Relaxed structures from a DFT study of Tl on C's site at the coherent twin boundary on (111) in C (Fd-3m)

They can include metastable forms and reference structures, such as a clean host or a free molecule. Learned potentials proposed many of the starting structures, and made any amorphous part.

A guest at one site (C431Tl, charge -1), relaxed in r2SCAN:
432
Lattice="7.5515 -4.3599 0 0 8.7197 0 0 0 37.0507" pbc="T T T"
C 3.794 -2.191 1.519
C 6.284 -2.099 1.541
Tl 0.001 0 1.497
C 2.593 -0.032 1.541
C 5.035 0 1.521
C 6.228 2.131 1.541
C 3.758 2.169 1.519
C 1.269 2.261 1.541
C 4.959 4.328 1.541
C 0.001 4.381 1.519
C 2.518 4.36 1.521
C 1.325 6.49 1.541
C 5.037 -2.908 2.043
C 3.833 -0.735 2.031
C 6.272 -0.674 2.031
C 5 1.408 2.031
C 2.516 1.452 2.043
C 3.719 3.625 2.031
C 1.281 3.686 2.031
C 0.001 5.815 2.043
C 2.553 5.768 2.031
C 1.566 -0.904 2.169
C 0.001 1.807 2.169
C 5.987 3.456 2.169
C 5.033 -2.906 3.592
C 1.323 -0.764 3.634
C 3.792 -0.733 3.601
C 6.291 -0.71 3.601
C 5.022 1.442 3.601
C 0.001 1.527 3.634
C 2.519 1.454 3.592
C 1.262 3.65 3.601
C 3.76 3.627 3.601
C 6.229 3.596 3.634
C 0.001 5.811 3.592
C 2.531 5.802 3.601
C 6.284 -3.628 4.108
C 5.041 -1.451 4.112
C 1.268 0.732 4.108
C 3.776 0.72 4.112
C 6.288 0.73 4.112
C 2.512 2.909 4.112
C 1.264 5.09 4.112
C 3.777 5.08 4.112
C 0.001 7.256 4.108
C 2.55 -1.472 4.161
C 0.001 2.943 4.161
C 5.003 2.888 4.161
C 6.291 -3.632 5.651
C 2.539 -1.466 5.68
C 5.039 -1.454 5.658
C 1.261 0.728 5.651
C 3.773 0.723 5.658
C 6.292 0.731 5.658
C 0.001 2.931 5.68
C 2.513 2.906 5.658
C 5.014 2.894 5.68
C 1.261 5.09 5.658
C 3.779 5.083 5.658
C 0.001 7.264 5.651
C 3.786 -2.186 6.184
C 6.295 -2.176 6.173
C 0.001 0 6.16
C 2.521 -0.003 6.173
C 5.035 0 6.17
C 1.258 2.184 6.173
C 3.766 2.174 6.184
C 6.289 2.179 6.173
C 0.001 4.371 6.184
C 2.518 4.36 6.17
C 5.032 4.357 6.173
C 1.263 6.539 6.173
C 3.783 -2.184 7.715
C 6.294 -2.18 7.71
C 0.001 0 7.703
C 2.518 0 7.71
C 5.035 0 7.709
C 1.259 2.18 7.71
C 3.77 2.176 7.715
C 6.293 2.18 7.71
C 0.001 4.367 7.715
C 2.518 4.36 7.709
C 5.035 4.36 7.71
C 1.259 6.54 7.71
C 5.037 -2.908 8.23
C 1.259 -0.727 8.223
C 3.778 -0.728 8.226
C 6.294 -0.725 8.226
C 0.001 1.453 8.223
C 2.515 1.452 8.23
C 5.033 1.453 8.226
C 1.259 3.635 8.226
C 3.775 3.632 8.226
C 6.293 3.633 8.223
C 0.001 5.816 8.23
C 2.519 5.812 8.226
C 5.036 -2.907 9.789
C 1.259 -0.727 9.786
C 3.777 -0.727 9.788
C 6.293 -0.727 9.788
C 0.001 1.453 9.786
C 2.516 1.452 9.789
C 5.035 1.453 9.788
C 1.259 3.633 9.788
C 3.776 3.633 9.788
C 6.294 3.633 9.786
C 0.001 5.814 9.789
C 2.518 5.813 9.788
C 3.777 -2.18 10.304
C 6.294 -2.18 10.304
C 0.001 0 10.302
C 2.517 -0.001 10.304
C 5.035 0 10.304
C 1.259 2.18 10.304
C 3.776 2.18 10.304
C 6.293 2.18 10.304
C 0.001 4.36 10.304
C 2.518 4.36 10.304
C 5.035 4.359 10.304
C 1.259 6.54 10.304
C 3.776 -2.18 11.84
C 6.294 -2.18 11.839
C 0.001 0 11.839
C 2.518 -0.001 11.839
C 5.035 0 11.84
C 1.259 2.18 11.839
C 3.776 2.18 11.84
C 6.293 2.18 11.839
C 0.001 4.36 11.84
C 2.518 4.36 11.84
C 5.035 4.359 11.839
C 1.259 6.54 11.839
C 6.294 -3.633 12.352
C 2.518 -1.454 12.352
C 5.035 -1.453 12.352
C 1.259 0.726 12.352
C 3.776 0.726 12.352
C 6.293 0.727 12.352
C 0.001 2.906 12.352
C 2.518 2.906 12.352
C 5.035 2.906 12.352
C 1.259 5.086 12.352
C 3.776 5.086 12.352
C 0.001 7.266 12.352
C 6.294 -3.633 13.889
C 2.518 -1.453 13.889
C 5.035 -1.453 13.889
C 1.259 0.726 13.889
C 3.776 0.726 13.889
C 6.293 0.727 13.889
C 0.001 2.906 13.889
C 2.518 2.906 13.889
C 5.035 2.906 13.889
C 1.259 5.086 13.889
C 3.776 5.086 13.889
C 0.001 7.266 13.889
C 5.035 -2.907 14.401
C 1.259 -0.727 14.401
C 3.776 -0.727 14.401
C 6.293 -0.727 14.401
C 0.001 1.453 14.401
C 2.518 1.453 14.401
C 5.035 1.453 14.401
C 1.259 3.633 14.401
C 3.776 3.633 14.401
C 6.293 3.633 14.401
C 0.001 5.813 14.401
C 2.518 5.813 14.401
C 5.035 -2.907 15.938
C 1.259 -0.727 15.938
C 3.776 -0.727 15.939
C 6.293 -0.727 15.939
C 0.001 1.453 15.938
C 2.518 1.453 15.938
C 5.035 1.453 15.939
C 1.259 3.633 15.939
C 3.776 3.633 15.939
C 6.293 3.633 15.938
C 0.001 5.813 15.938
C 2.518 5.813 15.939
C 3.776 -2.18 16.451
C 6.293 -2.18 16.451
C 0.001 0 16.451
C 2.518 0 16.451
C 5.035 0 16.451
C 1.259 2.18 16.451
C 3.776 2.18 16.451
C 6.293 2.18 16.451
C 0.001 4.36 16.451
C 2.518 4.36 16.451
C 5.035 4.36 16.451
C 1.259 6.54 16.451
C 3.776 -2.18 17.988
C 6.293 -2.18 17.988
C 0.001 0 17.988
C 2.518 0 17.988
C 5.035 0 17.988
C 1.259 2.18 17.988
C 3.776 2.18 17.988
C 6.293 2.18 17.988
C 0.001 4.36 17.988
C 2.518 4.36 17.988
C 5.035 4.36 17.988
C 1.259 6.54 17.988
C 6.293 -3.633 18.5
C 2.518 -1.453 18.5
C 5.035 -1.453 18.5
C 1.259 0.726 18.5
C 3.776 0.726 18.5
C 6.293 0.726 18.5
C 0.001 2.906 18.5
C 2.518 2.906 18.5
C 5.035 2.906 18.5
C 1.259 5.086 18.5
C 3.776 5.086 18.5
C 0.001 7.266 18.5
C 6.293 -3.633 20.037
C 2.518 -1.453 20.037
C 5.035 -1.453 20.037
C 1.259 0.726 20.037
C 3.776 0.726 20.037
C 6.293 0.726 20.037
C 0.001 2.906 20.037
C 2.518 2.906 20.037
C 5.035 2.906 20.037
C 1.259 5.086 20.037
C 3.776 5.086 20.037
C 0.001 7.266 20.037
C 5.035 -2.907 20.55
C 1.259 -0.727 20.55
C 3.776 -0.727 20.55
C 6.293 -0.727 20.55
C 0.001 1.453 20.55
C 2.518 1.453 20.55
C 5.035 1.453 20.55
C 1.259 3.633 20.55
C 3.776 3.633 20.55
C 6.293 3.633 20.55
C 0.001 5.813 20.55
C 2.518 5.813 20.55
C 5.035 -2.907 22.087
C 1.259 -0.727 22.087
C 3.776 -0.727 22.087
C 6.293 -0.727 22.087
C 0.001 1.453 22.087
C 2.518 1.453 22.087
C 5.035 1.453 22.087
C 1.259 3.633 22.087
C 3.776 3.633 22.087
C 6.293 3.633 22.087
C 0.001 5.813 22.087
C 2.518 5.813 22.087
C 3.776 -2.18 22.599
C 6.293 -2.18 22.599
C 0.001 0 22.599
C 2.518 0 22.599
C 5.035 0 22.599
C 1.259 2.18 22.599
C 3.776 2.18 22.599
C 6.293 2.18 22.599
C 0.001 4.36 22.599
C 2.518 4.36 22.599
C 5.035 4.36 22.599
C 1.259 6.54 22.599
C 3.776 -2.18 24.136
C 6.293 -2.18 24.136
C 0.001 0 24.136
C 2.518 0 24.136
C 5.035 0 24.136
C 1.259 2.18 24.136
C 3.776 2.18 24.136
C 6.293 2.18 24.136
C 0.001 4.36 24.136
C 2.518 4.36 24.136
C 5.035 4.36 24.136
C 1.259 6.54 24.136
C 6.293 -3.633 24.649
C 2.518 -1.453 24.649
C 5.035 -1.453 24.649
C 1.259 0.726 24.649
C 3.776 0.727 24.649
C 6.293 0.726 24.649
C 0.001 2.906 24.649
C 2.518 2.906 24.649
C 5.035 2.906 24.649
C 1.259 5.086 24.649
C 3.776 5.086 24.649
C 0.001 7.266 24.649
C 6.293 -3.633 26.184
C 2.518 -1.453 26.184
C 5.035 -1.453 26.184
C 1.259 0.726 26.184
C 3.776 0.727 26.184
C 6.293 0.726 26.184
C 0.001 2.906 26.184
C 2.518 2.906 26.184
C 5.035 2.906 26.184
C 1.259 5.086 26.184
C 3.776 5.086 26.184
C 0.001 7.266 26.184
C 5.035 -2.907 26.701
C 1.259 -0.727 26.701
C 3.776 -0.727 26.7
C 6.293 -0.727 26.7
C 0.001 1.453 26.701
C 2.518 1.453 26.701
C 5.035 1.453 26.7
C 1.259 3.633 26.7
C 3.776 3.633 26.7
C 6.294 3.633 26.701
C 0.001 5.813 26.701
C 2.518 5.813 26.7
C 5.035 -2.907 28.262
C 1.259 -0.727 28.262
C 3.776 -0.727 28.262
C 6.293 -0.727 28.262
C 0.001 1.453 28.262
C 2.518 1.453 28.262
C 5.035 1.453 28.262
C 1.259 3.633 28.262
C 3.776 3.633 28.262
C 6.294 3.633 28.262
C 0.001 5.813 28.262
C 2.517 5.813 28.262
C 6.293 -3.633 28.779
C 2.517 -1.453 28.777
C 5.034 -1.453 28.778
C 1.259 0.726 28.779
C 3.777 0.727 28.778
C 6.293 0.726 28.778
C 0.001 2.906 28.777
C 2.518 2.907 28.778
C 5.035 2.907 28.777
C 1.259 5.086 28.778
C 3.776 5.087 28.778
C 0.001 7.266 28.779
C 6.293 -3.633 30.315
C 2.517 -1.453 30.312
C 5.034 -1.453 30.314
C 1.26 0.727 30.315
C 3.777 0.727 30.314
C 6.293 0.725 30.314
C 0.001 2.905 30.312
C 2.519 2.907 30.314
C 5.036 2.907 30.312
C 1.259 5.085 30.314
C 3.775 5.087 30.314
C 0.001 7.266 30.315
C 3.773 -2.178 30.825
C 6.292 -2.179 30.826
C 0.001 0 30.829
C 2.519 0 30.826
C 5.035 0 30.828
C 1.26 2.181 30.826
C 3.78 2.182 30.825
C 6.293 2.178 30.826
C 0.001 4.356 30.825
C 2.518 4.36 30.828
C 5.033 4.36 30.826
C 1.26 6.538 30.826
C 3.771 -2.177 32.36
C 6.29 -2.178 32.363
C 0.001 0 32.367
C 2.521 0.001 32.363
C 5.035 0 32.369
C 1.262 2.182 32.363
C 3.781 2.183 32.36
C 6.293 2.176 32.363
C 0.001 4.354 32.36
C 2.518 4.36 32.369
C 5.031 4.361 32.363
C 1.26 6.536 32.363
C 5.023 -2.9 32.867
C 1.264 -0.729 32.875
C 3.776 -0.726 32.881
C 6.293 -0.727 32.881
C 0.001 1.458 32.875
C 2.529 1.46 32.867
C 5.036 1.453 32.881
C 1.26 3.632 32.881
C 3.776 3.634 32.881
C 6.289 3.63 32.875
C 0.001 5.8 32.867
C 2.517 5.813 32.881
C 5.018 -2.897 34.395
C 1.268 -0.732 34.407
C 3.777 -0.725 34.426
C 6.292 -0.727 34.426
C 0.001 1.463 34.407
C 2.535 1.463 34.395
C 5.036 1.452 34.426
C 1.261 3.633 34.426
C 3.775 3.634 34.426
C 6.284 3.628 34.407
C 0.001 5.793 34.395
C 2.517 5.812 34.426
C 6.257 -3.612 34.889
C 2.522 -1.456 34.94
C 5.032 -1.452 34.938
C 1.296 0.748 34.889
C 3.779 0.728 34.938
C 6.293 0.723 34.938
C 0.001 2.911 34.94
C 2.52 2.908 34.938
C 5.031 2.904 34.94
C 1.259 5.083 34.938
C 3.774 5.088 34.938
C 0.001 7.224 34.889
C 6.276 -3.624 36.404
C 1.276 0.736 36.404
C 0.001 7.247 36.404
C 2.525 -1.458 36.492
C 5.038 -1.453 36.492
C 3.775 0.723 36.492
C 6.292 0.729 36.492
C 0.001 2.915 36.492
C 2.514 2.907 36.492
C 5.028 2.902 36.492
C 1.261 5.089 36.492
C 3.778 5.083 36.492
C 0.001 0 36.619
C 3.786 -2.186 37.012
C 6.298 -2.17 37.005
C 2.524 -0.009 37.005
C 5.035 0 37.01
C 1.254 2.19 37.005
C 3.767 2.174 37.012
C 6.282 2.179 37.005
C 0.001 4.371 37.012
C 2.518 4.36 37.01
C 5.029 4.35 37.005
C 1.27 6.539 37.005

A guest at one site (C431Tl, charge -1), relaxed in r2SCAN:
432
Lattice="7.5515 -4.3599 0 0 8.7197 0 0 0 37.0507" pbc="T T T"
C 3.767 -2.174 1.523
C 6.282 -2.179 1.531
C 2.524 0.009 1.531
C 5.035 0 1.526
C 1.27 2.181 1.531
C 3.786 2.185 1.523
C 6.298 2.17 1.531
C 0 4.349 1.523
C 2.518 4.36 1.526
C 5.029 4.369 1.531
C 1.254 6.53 1.531
C 0 0 1.916
C 5.028 -2.902 2.044
C 3.775 -0.724 2.044
C 6.291 -0.73 2.044
C 2.525 1.457 2.044
C 5.038 1.453 2.044
C 1.261 3.63 2.044
C 3.778 3.636 2.044
C 0 5.805 2.043
C 2.514 5.813 2.044
C 1.276 -0.736 2.132
C 0 1.473 2.132
C 6.276 3.623 2.132
C 5.031 -2.904 3.596
C 1.296 -0.748 3.647
C 3.779 -0.728 3.598
C 6.293 -0.724 3.598
C 0 1.496 3.647
C 2.521 1.456 3.596
C 5.032 1.452 3.598
C 1.259 3.636 3.598
C 3.773 3.632 3.598
C 6.257 3.612 3.647
C 0 5.809 3.596
C 2.52 5.811 3.598
C 6.284 -3.628 4.129
C 2.535 -1.463 4.14
C 5.036 -1.452 4.109
C 1.268 0.732 4.129
C 3.777 0.725 4.109
C 6.292 0.727 4.109
C 0 2.926 4.14
C 2.517 2.908 4.109
C 5.018 2.897 4.14
C 1.261 5.087 4.109
C 3.775 5.085 4.109
C 0 7.256 4.129
C 6.289 -3.631 5.661
C 2.529 -1.46 5.669
C 5.036 -1.453 5.655
C 1.263 0.729 5.661
C 3.776 0.726 5.655
C 6.293 0.727 5.655
C 0 2.92 5.669
C 2.517 2.907 5.655
C 5.023 2.9 5.669
C 1.26 5.087 5.655
C 3.776 5.085 5.655
C 0 7.261 5.661
C 3.781 -2.183 6.176
C 6.293 -2.176 6.173
C 0 0 6.169
C 2.521 -0.001 6.173
C 5.035 0 6.167
C 1.26 2.184 6.173
C 3.771 2.177 6.176
C 6.29 2.178 6.173
C 0 4.366 6.176
C 2.518 4.36 6.167
C 5.031 4.358 6.173
C 1.262 6.537 6.173
C 3.78 -2.182 7.71
C 6.293 -2.178 7.708
C 0 0 7.706
C 2.519 0 7.708
C 5.035 0 7.706
C 1.259 2.181 7.709
C 3.773 2.178 7.71
C 6.292 2.179 7.708
C 0 4.364 7.71
C 2.518 4.36 7.706
C 5.033 4.36 7.708
C 1.26 6.539 7.708
C 5.036 -2.907 8.226
C 1.26 -0.727 8.223
C 3.777 -0.727 8.224
C 6.293 -0.725 8.224
C 0 1.454 8.223
C 2.517 1.453 8.226
C 5.034 1.453 8.224
C 1.259 3.635 8.224
C 3.775 3.633 8.224
C 6.293 3.633 8.223
C 0 5.814 8.226
C 2.519 5.812 8.224
C 5.035 -2.907 9.786
C 1.259 -0.727 9.785
C 3.777 -0.727 9.786
C 6.293 -0.726 9.786
C 0 1.453 9.785
C 2.517 1.453 9.786
C 5.034 1.453 9.786
C 1.259 3.634 9.786
C 3.776 3.633 9.786
C 6.293 3.633 9.785
C 0 5.814 9.786
C 2.518 5.813 9.786
C 3.776 -2.18 10.302
C 6.294 -2.18 10.302
C 0 0 10.301
C 2.518 0 10.302
C 5.035 0 10.302
C 1.259 2.18 10.302
C 3.776 2.18 10.302
C 6.293 2.18 10.302
C 0 4.36 10.302
C 2.518 4.36 10.302
C 5.035 4.36 10.302
C 1.259 6.54 10.302
C 3.776 -2.18 11.838
C 6.293 -2.18 11.837
C 0 0 11.837
C 2.518 0 11.837
C 5.035 0 11.838
C 1.259 2.18 11.837
C 3.776 2.18 11.838
C 6.293 2.18 11.837
C 0 4.36 11.837
C 2.518 4.36 11.838
C 5.035 4.36 11.837
C 1.259 6.54 11.837
C 6.293 -3.633 12.35
C 1.259 0.727 12.35
C 0 7.267 12.35
C 2.518 -1.453 12.35
C 5.035 -1.453 12.35
C 3.776 0.727 12.35
C 6.293 0.727 12.35
C 0 2.907 12.35
C 2.517 2.907 12.35
C 5.035 2.907 12.35
C 1.259 5.087 12.35
C 3.776 5.086 12.35
C 6.293 -3.633 13.887
C 2.518 -1.453 13.887
C 5.035 -1.453 13.887
C 1.259 0.727 13.887
C 3.776 0.727 13.887
C 6.293 0.727 13.887
C 0 2.907 13.887
C 2.518 2.907 13.887
C 5.035 2.907 13.887
C 1.259 5.087 13.887
C 3.776 5.087 13.887
C 0 7.267 13.887
C 5.035 -2.907 14.399
C 1.259 -0.727 14.399
C 3.776 -0.727 14.399
C 6.293 -0.727 14.399
C 0 1.453 14.399
C 2.518 1.453 14.399
C 5.035 1.453 14.399
C 1.259 3.633 14.399
C 3.776 3.633 14.399
C 6.293 3.633 14.399
C 0 5.813 14.399
C 2.518 5.813 14.399
C 5.035 -2.907 15.936
C 1.259 -0.727 15.936
C 3.776 -0.727 15.936
C 6.293 -0.727 15.936
C 0 1.453 15.936
C 2.518 1.453 15.936
C 5.035 1.453 15.936
C 1.259 3.633 15.936
C 3.776 3.633 15.936
C 6.293 3.633 15.936
C 0 5.813 15.936
C 2.518 5.813 15.936
C 3.776 -2.18 16.449
C 6.293 -2.18 16.449
C 0 0 16.449
C 2.518 0 16.449
C 5.035 0 16.449
C 1.259 2.18 16.449
C 3.776 2.18 16.449
C 6.293 2.18 16.449
C 0 4.36 16.449
C 2.518 4.36 16.449
C 5.035 4.36 16.449
C 1.259 6.54 16.449
C 3.776 -2.18 17.986
C 6.293 -2.18 17.986
C 0 0 17.986
C 2.518 0 17.986
C 5.035 0 17.986
C 1.259 2.18 17.986
C 3.776 2.18 17.986
C 6.293 2.18 17.986
C 0 4.36 17.986
C 2.518 4.36 17.986
C 5.035 4.36 17.986
C 1.259 6.54 17.986
C 6.293 -3.633 18.498
C 2.518 -1.453 18.498
C 5.035 -1.453 18.498
C 1.259 0.727 18.498
C 3.776 0.727 18.498
C 6.293 0.727 18.498
C 0 2.907 18.498
C 2.518 2.907 18.498
C 5.035 2.907 18.498
C 1.259 5.087 18.498
C 3.776 5.087 18.498
C 0 7.266 18.498
C 6.293 -3.633 20.035
C 2.518 -1.453 20.035
C 5.035 -1.453 20.035
C 1.259 0.727 20.035
C 3.776 0.727 20.035
C 6.293 0.727 20.035
C 0 2.907 20.035
C 2.518 2.907 20.035
C 5.035 2.907 20.035
C 1.259 5.087 20.035
C 3.776 5.087 20.035
C 0 7.266 20.035
C 5.035 -2.907 20.548
C 1.259 -0.727 20.548
C 3.776 -0.727 20.548
C 6.293 -0.727 20.548
C 0 1.453 20.548
C 2.518 1.453 20.548
C 5.035 1.453 20.548
C 1.259 3.633 20.548
C 3.776 3.633 20.548
C 6.293 3.633 20.548
C 0 5.813 20.548
C 2.518 5.813 20.548
C 5.035 -2.907 22.085
C 1.259 -0.727 22.085
C 3.776 -0.727 22.085
C 6.293 -0.727 22.085
C 0 1.453 22.085
C 2.518 1.453 22.085
C 5.035 1.453 22.085
C 1.259 3.633 22.085
C 3.776 3.633 22.085
C 6.293 3.633 22.085
C 0 5.813 22.085
C 2.518 5.813 22.085
C 3.776 -2.18 22.597
C 6.293 -2.18 22.597
C 0 0 22.597
C 2.518 0 22.597
C 5.035 0 22.597
C 1.259 2.18 22.597
C 3.776 2.18 22.597
C 6.293 2.18 22.597
C 0 4.36 22.597
C 2.518 4.36 22.597
C 5.035 4.36 22.597
C 1.259 6.54 22.597
C 3.776 -2.18 24.134
C 6.293 -2.18 24.134
C 0 0 24.134
C 2.518 0 24.134
C 5.035 0 24.134
C 1.259 2.18 24.134
C 3.776 2.18 24.134
C 6.293 2.18 24.134
C 0 4.36 24.134
C 2.518 4.36 24.134
C 5.035 4.36 24.134
C 1.259 6.54 24.134
C 6.293 -3.633 24.647
C 2.518 -1.453 24.647
C 5.035 -1.453 24.647
C 1.259 0.727 24.647
C 3.776 0.727 24.647
C 6.293 0.727 24.647
C 0 2.907 24.647
C 2.518 2.907 24.647
C 5.035 2.907 24.647
C 1.259 5.087 24.647
C 3.776 5.087 24.647
C 0 7.266 24.647
C 6.293 -3.633 26.182
C 2.517 -1.453 26.182
C 5.035 -1.453 26.182
C 1.259 0.727 26.182
C 3.776 0.727 26.182
C 6.293 0.727 26.182
C 0 2.906 26.182
C 2.518 2.907 26.182
C 5.035 2.907 26.182
C 1.259 5.087 26.182
C 3.776 5.087 26.182
C 0 7.266 26.182
C 5.035 -2.907 26.699
C 1.259 -0.726 26.698
C 3.776 -0.727 26.698
C 6.293 -0.727 26.698
C 0 1.453 26.698
C 2.517 1.453 26.699
C 5.035 1.453 26.698
C 1.259 3.633 26.698
C 3.776 3.633 26.698
C 6.294 3.633 26.698
C 0 5.813 26.699
C 2.517 5.813 26.698
C 5.035 -2.907 28.261
C 1.258 -0.726 28.26
C 3.776 -0.726 28.259
C 6.293 -0.727 28.259
C 0 1.453 28.26
C 2.518 1.453 28.261
C 5.035 1.453 28.259
C 1.259 3.633 28.259
C 3.776 3.633 28.259
C 6.294 3.634 28.26
C 0 5.813 28.261
C 2.517 5.813 28.259
C 6.294 -3.633 28.777
C 2.516 -1.452 28.774
C 5.034 -1.453 28.776
C 1.259 0.726 28.777
C 3.777 0.727 28.776
C 6.293 0.726 28.776
C 0 2.905 28.774
C 2.518 2.907 28.776
C 5.036 2.907 28.774
C 1.259 5.086 28.776
C 3.776 5.087 28.776
C 0 7.267 28.777
C 6.294 -3.633 30.315
C 2.515 -1.452 30.308
C 5.033 -1.453 30.312
C 1.259 0.727 30.315
C 3.777 0.728 30.312
C 6.293 0.725 30.312
C 0 2.904 30.308
C 2.519 2.907 30.312
C 5.037 2.908 30.308
C 1.259 5.085 30.312
C 3.775 5.087 30.312
C 0 7.267 30.315
C 3.77 -2.176 30.82
C 6.293 -2.18 30.825
C 0 0 30.832
C 2.518 0 30.825
C 5.035 0 30.826
C 1.259 2.18 30.825
C 3.783 2.184 30.82
C 6.293 2.18 30.825
C 0 4.352 30.82
C 2.518 4.36 30.826
C 5.035 4.36 30.825
C 1.259 6.54 30.825
C 3.766 -2.174 32.352
C 6.289 -2.179 32.363
C 0 0 32.375
C 2.521 0.003 32.363
C 5.035 0 32.366
C 1.263 2.181 32.363
C 3.786 2.186 32.352
C 6.295 2.176 32.363
C 0 4.348 32.352
C 2.518 4.36 32.366
C 5.032 4.363 32.363
C 1.258 6.536 32.363
C 5.014 -2.894 32.856
C 1.261 -0.728 32.885
C 3.773 -0.723 32.878
C 6.292 -0.731 32.878
C 0 1.456 32.885
C 2.539 1.465 32.856
C 5.039 1.454 32.878
C 1.261 3.629 32.878
C 3.779 3.637 32.878
C 6.291 3.632 32.885
C 0 5.789 32.856
C 2.513 5.814 32.878
C 5.003 -2.888 34.374
C 1.268 -0.732 34.428
C 3.775 -0.72 34.423
C 6.288 -0.731 34.423
C 0 1.464 34.428
C 2.55 1.472 34.374
C 5.041 1.451 34.423
C 1.264 3.629 34.423
C 3.777 3.64 34.423
C 6.284 3.628 34.428
C 0 5.776 34.374
C 2.512 5.81 34.423
C 6.229 -3.596 34.902
C 2.519 -1.454 34.943
C 5.022 -1.443 34.934
C 3.792 0.733 34.934
C 6.291 0.71 34.934
C 1.323 0.764 34.902
C 0 2.908 34.944
C 2.531 2.917 34.934
C 5.033 2.906 34.944
C 1.262 5.07 34.934
C 3.76 5.093 34.934
C 0 7.192 34.902
C 5.987 -3.456 36.367
C 1.566 0.904 36.367
C 0 6.912 36.367
C 2.515 -1.452 36.492
C 5 -1.408 36.504
C 3.833 0.734 36.504
C 6.272 0.673 36.504
C 0 2.904 36.492
C 5.037 2.908 36.492
C 2.553 2.952 36.504
C 1.281 5.033 36.504
C 3.719 5.094 36.504
C 3.758 -2.169 37.017
C 6.228 -2.131 36.995
Tl 0 0 37.039
C 2.593 0.032 36.995
C 5.035 0 37.015
C 6.283 2.099 36.995
C 1.325 2.229 36.995
C 3.794 2.19 37.017
C 0 4.339 37.017
C 2.518 4.36 37.015
C 4.959 4.392 36.995
C 1.269 6.458 36.995
